Relaxed structures: SrIr2O6

Shear strain was applied to SrIr2O6 between [11-20] and [1-100]. The strain is the decrease of the right angle between them, in hundredths of a radian. Indices refer to the conventional cell of the ordered crystal (P-31m). Only the atoms relaxed in the strained cells.

SrIr2O6 (P-31m), spin-polarized, relaxed in PBEsol:
{"group": "P-31m", "cell": {"a": 5.285, "c": 5.106}, "sites": [["Ir", "2d", "1/3", "2/3", 0.5], ["O", "6k", 0, 0.3849, 0.2944], ["Sr", "1a", 0, 0, 0]]}

SrIr2O6 (P-31m), spin-polarized, relaxed in r2SCAN (doubtful):
{"group": "P-31m", "cell": {"a": 5.28, "c": 5.198}, "sites": [["Ir", "2d", "1/3", "2/3", 0.5], ["O", "6k", 0, 0.3779, 0.2995], ["Sr", "1a", 0, 0, 0]]}

SrIr2O6 (P-31m), +1.8% shear strain between [11-20] and [1-100], spin-polarized, relaxed in PBEsol:
{"group": "P-1", "cell": {"a": 5.107, "b": 5.244, "c": 5.285, "alpha": 119.22, "beta": 90.0, "gamma": 90.0}, "sites": [["Ir", "2i", 0.5, 0.6667, 0.3313], ["O", "2i", 0.2934, 0.6128, 0.9988], ["O", "2i", 0.2945, 0.9977, 0.614], ["O", "2i", 0.2954, 0.3825, 0.3837], ["Sr", "1a", 0, 0, 0]]}

SrIr2O6 (P-31m), +1.8% shear strain between [11-20] and [1-100], spin-polarized, relaxed in r2SCAN (doubtful):
{"group": "P-1", "cell": {"a": 5.198, "b": 5.239, "c": 5.28, "alpha": 119.22, "beta": 90.0, "gamma": 90.0}, "sites": [["Ir", "2i", 0.5, 0.3333, 0.6684], ["O", "2i", 0.299, 0.6202, 0.9987], ["O", "2i", 0.2996, 0.9975, 0.6209], ["O", "2i", 0.3002, 0.3759, 0.3772], ["Sr", "1a", 0, 0, 0]]}

SrIr2O6 (P-31m), +3.6% shear strain between [11-20] and [1-100], spin-polarized, relaxed in PBEsol:
{"group": "P-1", "cell": {"a": 5.107, "b": 5.203, "c": 5.286, "alpha": 118.44, "beta": 90.0, "gamma": 90.0}, "sites": [["Ir", "2i", 0.5, 0.6667, 0.3293], ["O", "2i", 0.2924, 0.6103, 0.9977], ["O", "2i", 0.2946, 0.9954, 0.613], ["O", "2i", 0.2964, 0.3803, 0.3826], ["Sr", "1a", 0, 0, 0]]}

SrIr2O6 (P-31m), +3.6% shear strain between [11-20] and [1-100], spin-polarized, relaxed in r2SCAN (doubtful):
{"group": "P-1", "cell": {"a": 5.198, "b": 5.198, "c": 5.281, "alpha": 90.0, "beta": 118.44, "gamma": 90.0}, "sites": [["Ir", "2i", 0.3332, 0.5, 0.6701], ["O", "2i", 0.005, 0.7004, 0.3802], ["O", "2i", 0.3741, 0.3008, 0.3767], ["O", "2i", 0.3819, 0.7016, 0.0025], ["Sr", "1a", 0, 0, 0]]}

SrIr2O6 (P-31m), +5.4% shear strain between [11-20] and [1-100], spin-polarized, relaxed in PBEsol:
{"group": "P-1", "cell": {"a": 5.107, "b": 5.162, "c": 5.287, "alpha": 117.66, "beta": 90.0, "gamma": 90.0}, "sites": [["Ir", "2i", 0.5, 0.6669, 0.3273], ["O", "2i", 0.2915, 0.6079, 0.9965], ["O", "2i", 0.2949, 0.9931, 0.6122], ["O", "2i", 0.2973, 0.3782, 0.3817], ["Sr", "1a", 0, 0, 0]]}

SrIr2O6 (P-31m), +5.4% shear strain between [11-20] and [1-100], spin-polarized, relaxed in r2SCAN (doubtful):
{"group": "P-1", "cell": {"a": 5.157, "b": 5.198, "c": 5.282, "alpha": 90.0, "beta": 117.66, "gamma": 90.0}, "sites": [["Ir", "2i", 0.3329, 0.5, 0.6718], ["O", "2i", 0.0076, 0.7004, 0.3813], ["O", "2i", 0.3724, 0.3014, 0.3762], ["O", "2i", 0.384, 0.7022, 0.0037], ["Sr", "1a", 0, 0, 0]]}
